Relaxed structures from a DFT study of these cases:
- an O vacancy with added H near the interface of Al2O3 on GaN(0001)
- an O vacancy near the interface of Al2O3 on GaN(0001)

They can include metastable forms and reference structures, such as a clean host or a free molecule. Learned potentials proposed many of the starting structures, and made any amorphous part.

A periodic cell (Al52Ga75H5N75O78, charge +3), relaxed in r2SCAN:
285
Lattice="11.4785 0 0 -0.4415 11.47 0 -0.3313 -0.3754 23.6772" pbc="T T T"
N 0.801 10.086 0.046
N 8.732 2.451 0.128
N 2.526 4.012 0.082
N 10.943 4.791 0.103
N 7.845 5.495 0.059
N 6.943 8.553 0.141
N 6.53 0.166 0.242
N 0.333 1.689 0.196
N 4.734 6.28 0.169
N 3.888 9.348 0.19
N 1.666 7.062 0.262
N 10.032 7.839 0.31
N 9.154 10.891 0.298
Ga 5.156 1.482 0.697
Ga 2.153 2.201 0.707
Ga 7.347 3.732 0.705
Ga 10.47 3.016 0.771
Ga 4.305 4.471 0.762
Ga 1.208 5.238 0.802
Ga 9.571 6.001 0.81
Ga 6.539 6.752 0.789
Ga 3.456 7.562 0.843
Ga 5.654 9.825 0.837
Ga 2.54 10.625 0.769
Ga 10.966 11.342 0.815
Ga 8.29 0.728 0.869
Ga 0.33 8.355 0.854
Ga 8.667 9.086 0.898
N 5.165 1.438 2.68
N 2.093 2.199 2.676
N 10.479 2.973 2.723
N 7.373 3.729 2.694
N 4.287 4.492 2.722
N 1.2 5.26 2.747
N 6.504 6.787 2.743
N 2.522 10.615 2.721
N 8.264 0.686 2.794
N 9.585 6.013 2.76
N 3.41 7.558 2.773
N 0.326 8.328 2.786
N 8.69 9.086 2.818
N 5.623 9.847 2.771
N 10.934 11.37 2.751
Ga 3.408 0.932 3.347
Ga 5.616 3.214 3.342
Ga 6.483 0.175 3.379
Ga 0.329 1.699 3.356
Ga 8.705 2.483 3.374
Ga 2.524 3.976 3.358
Ga 10.913 4.748 3.39
Ga 7.814 5.501 3.374
Ga 4.739 6.271 3.373
Ga 1.643 7.037 3.402
Ga 10.026 7.799 3.4
Ga 6.927 8.563 3.424
Ga 3.846 9.35 3.386
Ga 0.774 10.109 3.412
Ga 9.156 10.877 3.404
N 6.479 0.161 5.335
N 3.387 0.921 5.309
N 0.306 1.688 5.317
N 8.701 2.466 5.334
N 5.605 3.219 5.308
N 2.504 3.977 5.323
N 10.895 4.746 5.348
N 7.802 5.518 5.335
N 4.722 6.286 5.332
N 3.831 9.344 5.342
N 1.621 7.035 5.356
N 10.011 7.801 5.357
N 6.923 8.574 5.375
N 0.75 10.099 5.357
N 9.147 10.865 5.355
Ga 8.254 0.673 5.947
Ga 5.147 1.438 5.936
Ga 4.275 4.496 5.926
Ga 11.351 -0.09 5.98
Ga 2.065 2.191 5.953
Ga 10.469 2.958 5.974
Ga 7.37 3.735 5.951
Ga 1.178 5.247 5.975
Ga 9.565 6.016 5.976
Ga 6.484 6.788 5.981
Ga 3.389 7.557 5.955
Ga 0.294 8.316 5.978
Ga 8.696 9.083 5.991
Ga 5.593 9.85 5.979
Ga 2.51 10.615 5.977
N 11.351 -0.104 7.941
N 8.25 0.658 7.903
N 5.129 1.437 7.891
N 2.05 2.182 7.918
N 10.466 2.946 7.947
N 7.367 3.74 7.914
N 4.265 4.511 7.885
N 9.54 6.012 7.946
N 3.363 7.56 7.918
N 0.272 8.31 7.938
N 2.492 10.603 7.944
N 1.155 5.239 7.955
N 6.469 6.806 7.959
N 8.689 9.081 7.965
N 5.574 9.847 7.954
Ga 6.475 0.186 8.507
Ga 3.372 0.919 8.548
Ga 8.683 2.438 8.52
Ga 5.589 3.225 8.47
Ga 2.516 3.959 8.506
Ga 4.686 6.295 8.516
Ga 1.597 7.042 8.527
Ga 0.302 1.66 8.593
Ga 10.846 4.739 8.576
Ga 7.778 5.52 8.581
Ga 9.999 7.781 8.583
Ga 6.918 8.597 8.568
Ga 3.801 9.33 8.567
Ga 0.731 10.078 8.587
Ga 9.145 10.878 8.568
N 5.585 3.24 10.41
N 6.451 0.22 10.453
N 3.358 0.914 10.524
N 8.67 2.435 10.462
N 2.546 3.948 10.471
N 4.652 6.324 10.493
N 1.568 7.017 10.494
N 9.167 10.888 10.528
N 0.302 1.632 10.596
N 10.803 4.738 10.589
N 7.711 5.545 10.592
N 9.979 7.753 10.558
N 6.908 8.644 10.592
N 3.777 9.312 10.57
N 0.737 10.027 10.563
Ga 5.13 1.495 11.024
Ga 4.308 4.509 11.031
Ga 1.172 5.2 10.962
Ga 5.537 9.947 11.05
Ga 10.408 2.897 11.089
Ga 7.337 3.697 11.053
Ga 6.383 6.868 11.101
Ga 3.29 7.531 11.13
Ga 8.729 9.126 11.103
Ga 8.226 0.659 11.171
Ga 2.066 2.201 11.162
Ga 0.257 8.25 11.191
Ga 2.467 10.607 11.176
Ga -0.116 -0.176 11.268
Ga 9.46 6.024 11.281
H 8.202 0.557 12.706
O 4.941 4.709 12.845
O 1.313 5.062 12.798
O 4.915 1.752 12.917
O 7.302 3.285 12.868
O 5.261 10.309 12.911
O 1.82 2.447 13.034
O 10.373 2.901 13.013
O 5.83 7.403 13.031
O 9.04 9.052 12.955
O 3.062 7.099 13.06
O 0.27 7.942 13.115
O -0.242 10.806 13.103
O 2.569 10.895 13.056
O 8.883 6.184 13.185
Al 0.473 3.657 13.627
Al 4.547 6.241 13.62
Al 4.555 0.16 13.703
Al 5.636 3.243 13.744
Al 1.355 6.606 13.67
Al 8.741 2.904 13.854
Al 8.393 7.731 13.858
Al 5.594 8.949 13.906
Al 10.68 9.276 14.038
Al 1.178 11.236 14.246
O -0.37 4.956 14.502
Al 2.751 2.508 14.557
O 8.693 1.346 14.749
H 3.41 8.988 14.704
O 4.141 3.513 14.93
Al 9.561 5.667 14.919
O 7.053 8.655 14.93
O 5.628 0.358 15.085
O 3.194 0.832 15.064
O 8.837 4.07 15.129
O 9.703 7.74 15.087
O 4.27 9.162 15.124
O 0.561 0.878 15.213
O 0.867 9.703 15.188
O 9.608 10.351 15.244
Al 10.264 0.631 15.31
O 6.615 2.961 15.265
O 1.333 3.309 15.344
O 1.565 6.19 15.421
O 4.522 6.344 15.353
Al 7.091 1.182 15.624
O 7.603 6.054 15.883
Al 8.186 9.741 16.02
Al 0.375 4.903 16.141
Al 7.456 4.262 16.307
Al 3.045 6.482 16.293
Al 6.775 7.457 16.443
Al 4.585 0.876 16.52
O 10.395 5.898 16.626
O 7.337 11.109 16.597
Al 0.687 2.074 16.702
Al 4.401 3.975 16.657
O 10.382 1.628 16.761
O 2.587 8.142 16.849
Al 1.067 9.197 16.846
Al 9.771 7.489 17.017
Al 4.065 9.128 16.994
O 8.162 8.374 17.139
O 6.211 1.444 17.238
O 3.859 2.381 17.252
O 5.954 4.487 17.398
O 3.203 5.143 17.423
O 5.401 8.005 17.418
O -0.575 8.807 17.404
O 0.264 3.708 17.51
O 4.01 10.803 17.48
O 8.635 3.966 17.734
Al 9.582 2.523 18.01
Al 7.205 0.382 18.119
O 1.598 1.404 18.093
O 1.584 9.89 18.44
O 8.55 1.247 18.741
O 9.667 6.998 18.841
Al 9.049 5.27 18.906
Al 3.361 2.336 18.963
Al 10.376 9.445 19.022
Al 1.61 0.025 19.212
Al 5.875 4.595 19.231
Al 5.099 7.645 19.215
O 3.761 8.833 19.235
O -0.573 11.118 19.221
Al 2.906 5.316 19.346
O 1.603 6.629 19.298
O 8.75 10.144 19.294
O 5.965 10.783 19.263
O 10.633 2.236 19.425
Al 0.379 3.509 19.38
O 2.195 3.655 19.406
O 4.635 5.982 19.398
Al 4.148 10.698 19.429
O 3.434 0.62 19.609
O 10.686 4.89 19.592
Al 1.904 8.435 19.586
Al 9.92 0.577 19.685
O 4.841 3.221 19.686
O 7.497 5.147 19.775
Al -0.235 6.641 19.804
O 6.588 8.09 19.923
Al 7.201 9.686 19.869
O 0.061 8.481 19.984
O 1.597 -0.286 21.121
O 0.554 3.598 21.321
O 3.002 5.189 21.286
O 3.972 10.585 21.312
O 9.36 0.648 21.399
O 6.732 2.053 21.356
O 2.034 8.637 21.387
O 3.422 2.285 21.582
Al 5.246 2.916 21.604
O 8.949 3.849 21.59
O 5.768 4.762 21.558
O 10.792 6.357 21.553
O 4.819 7.652 21.628
O 7.304 9.755 21.627
Al 3.168 0.466 21.717
Al 7.574 5.113 21.732
O 8.037 6.909 21.731
O 10.067 9.282 21.745
Al 0.485 9.606 21.799
Al 8.341 2.132 21.93
Al 2.245 3.651 21.867
Al 10.615 4.518 21.879
Al 6.661 8.075 21.903
Al 4.449 5.896 21.997
Al 3.637 8.985 22.037
Al 9.638 7.542 22.172
Al 8.806 10.499 22.165
H 6.241 -0.227 22.899
H -0.02 1.3 22.852
H 1.328 6.707 22.919
N 3.091 0.502 23.663
N 5.259 2.861 23.67

A periodic cell (Al52Ga75H5N75O78, charge +1), relaxed in r2SCAN:
285
Lattice="11.4785 0 0 -0.4415 11.47 0 -0.3313 -0.3754 23.6772" pbc="T T T"
N 7.861 5.498 0.037
N 0.798 10.088 0.038
N 8.74 2.458 0.113
N 2.524 4.006 0.082
N 10.956 4.785 0.135
N 6.539 0.172 0.234
N 0.337 1.688 0.197
N 4.75 6.266 0.175
N 6.962 8.555 0.15
N 3.905 9.363 0.196
N 1.684 7.061 0.256
N 10.046 7.833 0.288
N 9.158 10.89 0.284
Ga 5.16 1.484 0.679
Ga 2.159 2.194 0.709
Ga 7.354 3.739 0.681
Ga 10.474 3.006 0.78
Ga 4.312 4.467 0.757
Ga 1.226 5.242 0.814
Ga 9.574 6.005 0.81
Ga 6.557 6.752 0.78
Ga 3.479 7.571 0.829
Ga 0.342 8.357 0.838
Ga 5.67 9.828 0.835
Ga 2.546 10.628 0.754
Ga 10.969 11.336 0.806
Ga 8.299 0.731 0.855
Ga 8.684 9.084 0.888
N 5.18 1.44 2.668
N 2.109 2.199 2.678
N 10.496 2.969 2.728
N 7.39 3.728 2.678
N 4.303 4.487 2.717
N 6.526 6.786 2.737
N 2.537 10.618 2.714
N 10.951 11.37 2.746
N 8.282 0.689 2.78
N 1.224 5.26 2.751
N 9.606 6.013 2.757
N 3.432 7.559 2.762
N 0.349 8.327 2.772
N 8.717 9.088 2.81
N 5.644 9.851 2.768
Ga 5.635 3.213 3.339
Ga 6.502 0.181 3.374
Ga 3.428 0.931 3.35
Ga 0.349 1.694 3.363
Ga 8.719 2.482 3.375
Ga 2.545 3.973 3.369
Ga 10.936 4.747 3.392
Ga 7.834 5.497 3.368
Ga 4.758 6.269 3.365
Ga 1.668 7.041 3.4
Ga 10.053 7.801 3.396
Ga 6.95 8.566 3.415
Ga 3.865 9.353 3.379
Ga 0.793 10.107 3.409
Ga 9.173 10.881 3.401
N 6.506 0.17 5.325
N 3.414 0.922 5.312
N 0.337 1.686 5.321
N 8.726 2.463 5.332
N 5.633 3.217 5.301
N 2.533 3.976 5.329
N 10.932 4.743 5.346
N 7.836 5.51 5.322
N 4.75 6.282 5.318
N 1.655 7.033 5.346
N 10.052 7.8 5.347
N 3.858 9.345 5.329
N 9.172 10.874 5.348
N 6.953 8.582 5.359
N 0.778 10.095 5.354
Ga 5.177 1.439 5.95
Ga 4.308 4.494 5.937
Ga 11.38 -0.095 5.986
Ga 8.274 0.673 5.965
Ga 2.096 2.19 5.973
Ga 10.495 2.956 5.976
Ga 7.394 3.731 5.959
Ga 1.215 5.253 5.992
Ga 9.598 6.016 5.969
Ga 6.517 6.789 5.961
Ga 3.421 7.557 5.958
Ga 0.337 8.308 5.994
Ga 8.734 9.085 5.976
Ga 5.617 9.861 5.978
Ga 2.54 10.611 5.988
N -0.091 -0.11 7.941
N 8.269 0.659 7.921
N 5.162 1.441 7.898
N 2.086 2.183 7.939
N 10.498 2.944 7.94
N 7.395 3.731 7.915
N 4.305 4.506 7.887
N 9.588 6.01 7.924
N 6.522 6.809 7.909
N 3.409 7.555 7.903
N 0.337 8.294 7.949
N 8.749 9.083 7.928
N 5.602 9.869 7.934
N 2.529 10.597 7.944
N 1.203 5.249 7.967
Ga 8.717 2.441 8.539
Ga 5.617 3.219 8.509
Ga 2.558 3.968 8.531
Ga 4.745 6.304 8.514
Ga 6.962 8.613 8.517
Ga 6.488 0.193 8.567
Ga 3.416 0.906 8.57
Ga 0.327 1.656 8.601
Ga 10.89 4.74 8.574
Ga 7.821 5.522 8.559
Ga 1.676 7.043 8.6
Ga 10.05 7.779 8.577
Ga 3.842 9.313 8.595
Ga 0.772 10.069 8.602
Ga 9.176 10.874 8.57
N 4.763 6.325 10.436
N 6.45 0.25 10.527
N 3.389 0.89 10.53
N 8.714 2.442 10.483
N 5.611 3.227 10.45
N 2.59 3.959 10.502
N 7.786 5.531 10.535
N 10.045 7.748 10.537
N 6.972 8.677 10.456
N 9.194 10.89 10.518
N 0.315 1.624 10.594
N 10.856 4.733 10.562
N 1.683 7.006 10.579
N 3.826 9.287 10.554
N 0.774 10.009 10.568
Ga 7.373 3.71 11.047
Ga 4.37 4.553 11.041
Ga 1.211 5.198 10.996
Ga 2.098 2.179 11.119
Ga 10.452 2.914 11.117
Ga 6.492 6.888 11.059
Ga 8.761 9.117 11.077
Ga 5.592 9.917 11.064
Ga 8.254 0.66 11.186
Ga 5.098 1.515 11.184
Ga 0.325 8.224 11.215
Ga 2.52 10.568 11.191
Ga 9.513 6.016 11.253
Ga -0.532 11.267 11.273
Ga 3.464 7.503 11.374
H 8.295 0.598 12.721
O 6.532 7.479 12.843
O 7.303 3.335 12.876
O 4.858 4.826 12.89
O 1.094 4.962 12.852
O 9.067 8.994 12.915
O 5.29 10.095 12.892
O 4.64 2.025 13.005
O 1.841 2.344 12.965
O 10.403 2.967 13.076
O 9.006 6.157 13.13
O -0.277 10.731 13.081
O 2.52 10.818 13.064
O 0.213 7.854 13.154
Al 4.167 6.279 13.626
Al 0.566 3.436 13.718
Al 8.151 7.701 13.651
Al 5.63 3.361 13.765
Al 8.738 2.916 13.881
Al 0.709 6.339 13.868
Al 5.463 8.629 13.912
Al 4.079 11.011 13.987
Al 10.556 9.238 14.059
Al 3.05 2.332 14.301
Al 1.114 11.146 14.256
O 2.479 6.033 14.745
O 8.681 1.36 14.763
H 2.437 5.043 14.826
O -0.328 5.284 14.848
Al 9.315 5.769 14.915
O 5.037 7.052 14.926
O 7.017 8.705 14.875
O 5.595 0.521 15.002
O 4.146 3.63 14.976
O 4.26 9.516 14.991
O 3.157 0.698 15.124
O 0.473 0.844 15.139
O 9.605 7.661 15.101
O 6.654 3.002 15.244
O 1.499 3.176 15.25
O 8.947 4.058 15.162
O 0.694 9.645 15.206
O 9.477 10.3 15.225
Al 10.196 0.559 15.354
Al 7.068 1.206 15.61
O 7.47 5.976 15.636
Al 8.023 9.692 15.984
Al 6.504 7.374 16.128
Al 7.456 4.248 16.294
Al 4.559 0.87 16.508
Al 0.714 2.052 16.593
Al -0.175 5.138 16.641
Al 2.443 6.537 16.578
O 7.28 11.125 16.582
Al 4.363 3.96 16.711
Al 4.075 9.209 16.679
O 10.388 1.535 16.8
O 0.747 6.588 16.82
O 2.597 8.257 16.756
O 9.7 5.858 16.95
Al 0.952 9.102 16.86
Al 9.598 7.636 17.047
O 7.95 8.3 17.096
O 6.185 1.473 17.225
O 3.835 2.371 17.266
O 5.304 8.045 17.328
O 5.925 4.543 17.372
O 3.237 5.22 17.382
O 10.745 8.933 17.425
O 0.129 3.629 17.455
O 4.009 10.793 17.472
O 8.525 3.837 17.758
Al 9.558 2.461 18.012
Al 7.163 0.387 18.102
O 1.55 1.407 18.082
O 1.554 9.853 18.436
Al 9.057 5.374 18.702
O 8.525 1.2 18.756
Al 3.311 2.325 18.959
O 9.692 7.242 18.995
Al 5.074 7.687 19.066
Al 10.283 9.336 19.121
Al 1.555 -0.01 19.179
Al 5.893 4.645 19.21
O 2.159 3.69 19.341
O 5.924 10.811 19.267
O -0.612 11.05 19.29
Al 0.337 3.509 19.355
O 10.733 4.994 19.378
Al 2.939 5.327 19.403
O 4.646 6.02 19.403
O 1.687 6.659 19.41
O 3.747 8.831 19.383
O 8.694 10.143 19.352
Al 4.112 10.672 19.383
O 10.595 2.233 19.46
O 3.401 0.61 19.596
Al 1.946 8.466 19.644
Al 9.893 0.533 19.688
O 4.811 3.275 19.665
O 7.54 5.212 19.703
Al -0.198 6.685 19.812
O 6.504 8.106 19.924
Al 7.131 9.695 19.871
O 0.123 8.512 20.063
O 1.589 -0.284 21.124
O 6.74 2.097 21.334
O 0.542 3.658 21.29
O 3.045 5.151 21.306
O 3.979 10.621 21.325
O 9.343 0.646 21.412
O 3.403 2.292 21.55
O 5.803 4.781 21.519
O 10.776 6.315 21.54
O 2.047 8.65 21.461
Al 5.242 2.941 21.562
O 8.973 3.864 21.574
O 7.256 9.762 21.637
Al 3.162 0.463 21.686
Al 7.605 5.136 21.66
O 8.021 6.926 21.721
O 4.83 7.649 21.73
O 10.036 9.268 21.729
Al 0.485 9.599 21.774
Al 8.35 2.142 21.907
Al 2.235 3.65 21.874
Al 10.614 4.52 21.942
Al 6.634 8.076 21.895
Al 4.48 5.903 21.999
Al 3.665 9.006 22.028
Al 9.629 7.53 22.142
Al 8.777 10.488 22.145
H 6.243 -0.234 22.89
H -0.018 1.29 22.853
H 1.353 6.709 22.913
N 5.261 2.866 23.647
N 3.092 0.511 23.653

A periodic cell (Al52Ga75H5N75O78, charge +1), relaxed in r2SCAN:
285
Lattice="11.4785 0 0 -0.4415 11.47 0 -0.3313 -0.3754 23.6772" pbc="T T T"
N 7.858 5.497 0.035
N 0.794 10.088 0.035
N 8.738 2.458 0.11
N 2.523 4.006 0.087
N 10.953 4.785 0.129
N 6.96 8.552 0.148
N 6.538 0.171 0.233
N 0.336 1.687 0.194
N 4.746 6.264 0.173
N 3.903 9.363 0.19
N 1.682 7.061 0.253
N 10.043 7.832 0.286
N 9.155 10.887 0.285
Ga 5.16 1.484 0.678
Ga 2.158 2.193 0.708
Ga 7.352 3.738 0.677
Ga 2.544 10.627 0.747
Ga 10.473 3.006 0.772
Ga 4.313 4.466 0.758
Ga 1.223 5.243 0.81
Ga 9.572 6.004 0.804
Ga 6.554 6.749 0.776
Ga 3.478 7.572 0.824
Ga 0.34 8.357 0.833
Ga 5.668 9.826 0.829
Ga 10.967 11.336 0.801
Ga 8.298 0.731 0.852
Ga 8.681 9.081 0.885
N 5.183 1.44 2.67
N 2.111 2.2 2.679
N 10.499 2.97 2.723
N 7.393 3.728 2.678
N 4.305 4.488 2.72
N 1.226 5.261 2.749
N 6.527 6.786 2.735
N 2.539 10.62 2.711
N 10.953 11.372 2.743
N 8.285 0.69 2.779
N 9.609 6.013 2.754
N 3.434 7.56 2.76
N 0.351 8.329 2.768
N 8.719 9.088 2.809
N 5.646 9.852 2.765
Ga 3.43 0.931 3.347
Ga 5.637 3.213 3.337
Ga 6.505 0.181 3.37
Ga 0.351 1.695 3.359
Ga 8.724 2.482 3.37
Ga 2.547 3.974 3.366
Ga 10.939 4.747 3.388
Ga 7.837 5.498 3.363
Ga 4.76 6.271 3.362
Ga 1.67 7.042 3.395
Ga 10.056 7.801 3.39
Ga 6.952 8.567 3.41
Ga 3.867 9.355 3.374
Ga 0.795 10.109 3.405
Ga 9.177 10.882 3.396
N 6.512 0.173 5.323
N 3.42 0.924 5.311
N 0.344 1.688 5.319
N 8.736 2.464 5.329
N 5.638 3.22 5.303
N 2.539 3.978 5.33
N 10.939 4.743 5.343
N 7.843 5.513 5.319
N 4.756 6.285 5.32
N 1.66 7.035 5.343
N 10.059 7.802 5.342
N 3.862 9.348 5.325
N 9.18 10.877 5.345
N 6.959 8.584 5.357
N 0.784 10.098 5.352
Ga 5.181 1.44 5.947
Ga 7.405 3.731 5.95
Ga 4.312 4.497 5.934
Ga 11.388 -0.091 5.986
Ga 8.283 0.675 5.96
Ga 2.101 2.192 5.971
Ga 10.505 2.957 5.976
Ga 1.22 5.256 5.988
Ga 9.607 6.018 5.963
Ga 6.524 6.791 5.956
Ga 3.426 7.561 5.953
Ga 0.342 8.312 5.989
Ga 8.742 9.087 5.968
Ga 5.621 9.863 5.969
Ga 2.545 10.615 5.986
N -0.079 -0.103 7.943
N 8.282 0.662 7.918
N 5.169 1.444 7.898
N 2.094 2.187 7.939
N 10.513 2.944 7.942
N 7.413 3.731 7.907
N 4.312 4.511 7.893
N 9.602 6.011 7.918
N 6.533 6.813 7.911
N 3.416 7.561 7.9
N 0.345 8.299 7.944
N 8.761 9.087 7.921
N 5.608 9.871 7.926
N 2.538 10.604 7.944
N 1.212 5.253 7.965
Ga 8.735 2.441 8.54
Ga 5.638 3.221 8.488
Ga 2.557 3.968 8.525
Ga 7.839 5.52 8.548
Ga 4.753 6.316 8.5
Ga 6.975 8.626 8.501
Ga 6.501 0.194 8.554
Ga 3.419 0.913 8.577
Ga 0.342 1.66 8.617
Ga 10.901 4.74 8.575
Ga 1.682 7.05 8.597
Ga 10.061 7.781 8.572
Ga 3.848 9.319 8.593
Ga 0.781 10.072 8.603
Ga 9.189 10.877 8.568
N 5.638 3.242 10.437
N 4.779 6.334 10.443
N 6.986 8.697 10.444
N 6.469 0.248 10.509
N 3.396 0.902 10.537
N 8.736 2.443 10.486
N 2.598 3.966 10.512
N 7.805 5.531 10.524
N 10.054 7.748 10.529
N 9.209 10.892 10.517
N 0.34 1.63 10.615
N 10.871 4.732 10.558
N 1.694 7.017 10.569
N 3.835 9.289 10.552
N 0.785 10.011 10.567
Ga 4.375 4.554 10.932
Ga 7.401 3.708 11.048
Ga 1.216 5.216 11.007
Ga 6.529 6.917 10.997
Ga 10.475 2.918 11.139
Ga 8.779 9.118 11.075
Ga 5.597 9.924 11.058
Ga 8.269 0.658 11.179
Ga 5.128 1.512 11.162
Ga 2.116 2.188 11.184
Ga 0.331 8.226 11.222
Ga 2.529 10.574 11.188
Ga 9.535 6.014 11.255
Ga -0.518 11.269 11.278
Ga 3.464 7.507 11.387
H 8.289 0.603 12.714
O 1.112 5.019 12.847
O 6.544 7.379 12.828
O 4.729 2.011 12.932
O 7.313 3.36 12.888
H 5.798 5.569 12.936
O 9.052 8.967 12.909
O 5.304 10.06 12.889
O 1.836 2.431 13.019
O 5.018 4.967 13.016
O 10.409 2.996 13.086
O 9.016 6.119 13.124
O 0.182 7.857 13.139
O -0.278 10.716 13.082
O 2.523 10.816 13.064
Al 8.162 7.659 13.65
Al 5.652 3.252 13.812
Al 0.536 3.566 13.785
Al 3.884 6.372 13.78
Al 8.749 2.899 13.887
Al 0.778 6.384 13.913
Al 5.458 8.588 13.904
Al 10.558 9.204 14.046
Al 4.086 10.997 13.978
Al 1.113 11.115 14.263
Al 2.894 2.373 14.462
O 2.383 6.337 14.73
O 8.69 1.33 14.751
O -0.296 5.233 14.833
O 4.148 3.592 14.937
Al 9.333 5.738 14.911
O 5.033 7.045 14.913
O 7.018 8.669 14.851
O 5.593 0.513 14.99
O 4.246 9.495 14.981
O 3.143 0.7 15.136
O 9.624 7.623 15.089
O 0.466 0.782 15.169
O 8.963 4.029 15.178
O 0.704 9.615 15.206
O 9.468 10.254 15.211
O 6.684 2.959 15.26
O 1.417 3.129 15.336
Al 10.189 0.508 15.353
Al 7.081 1.162 15.619
O 7.46 5.946 15.597
Al 8.016 9.655 15.977
Al 6.499 7.344 16.12
Al 7.462 4.229 16.299
Al 4.557 0.858 16.504
Al 2.375 6.524 16.508
Al 0.658 1.989 16.624
Al -0.188 5.079 16.641
O 7.283 11.095 16.581
Al 4.328 3.985 16.679
Al 4.048 9.181 16.674
O 10.358 1.443 16.827
O 2.564 8.243 16.831
O 9.683 5.825 16.93
O 0.702 6.523 16.906
Al 0.954 9.129 16.879
Al 9.619 7.606 17.043
O 7.956 8.256 17.075
O 6.177 1.438 17.224
O 3.827 2.379 17.237
O 5.908 4.539 17.343
O 5.303 8.037 17.316
O 3.217 5.237 17.352
O 10.742 8.932 17.421
O -0.004 3.558 17.481
O 3.993 10.776 17.46
O 8.508 3.817 17.768
Al 9.59 2.468 18.012
Al 7.171 0.373 18.108
O 1.541 1.402 18.1
O 1.546 9.872 18.458
Al 9.048 5.36 18.7
O 8.52 1.207 18.757
Al 3.295 2.325 18.932
O 9.692 7.218 18.975
Al 5.065 7.68 19.053
Al 10.276 9.335 19.115
Al 1.543 -0.006 19.206
Al 5.88 4.637 19.183
O 2.138 3.693 19.307
O 8.679 10.132 19.336
O 5.916 10.8 19.263
O -0.624 11.044 19.307
Al 0.32 3.494 19.381
O 10.716 4.975 19.402
Al 2.925 5.329 19.375
O 4.637 6.012 19.387
O 1.678 6.653 19.441
O 3.744 8.826 19.39
Al 4.101 10.668 19.372
O 10.589 2.212 19.493
O 3.401 0.616 19.594
O 4.799 3.27 19.65
Al 1.941 8.459 19.638
Al 9.876 0.527 19.69
O 7.522 5.207 19.693
Al -0.197 6.675 19.801
O 6.494 8.095 19.919
Al 7.12 9.683 19.868
O 0.111 8.506 20.057
O 1.584 -0.273 21.133
O 6.73 2.096 21.333
O 0.544 3.652 21.298
O 3.043 5.139 21.295
O 3.975 10.623 21.322
O 9.323 0.635 21.413
Al 5.233 2.943 21.549
O 5.795 4.776 21.521
O 10.774 6.317 21.538
O 2.038 8.657 21.457
O 3.4 2.295 21.554
O 8.965 3.862 21.572
Al 7.595 5.13 21.649
O 7.249 9.75 21.633
Al 3.165 0.466 21.684
O 8.017 6.92 21.715
O 4.823 7.642 21.73
O 10.029 9.266 21.728
Al 0.478 9.6 21.769
Al 8.342 2.138 21.901
Al 2.235 3.65 21.882
Al 10.608 4.522 21.931
Al 6.627 8.066 21.889
Al 4.471 5.897 21.993
Al 3.659 9.005 22.017
Al 9.626 7.527 22.138
Al 8.767 10.48 22.146
H -0.015 1.29 22.85
H 6.24 -0.233 22.889
H 1.349 6.709 22.909
N 5.259 2.865 23.649
N 3.092 0.512 23.654
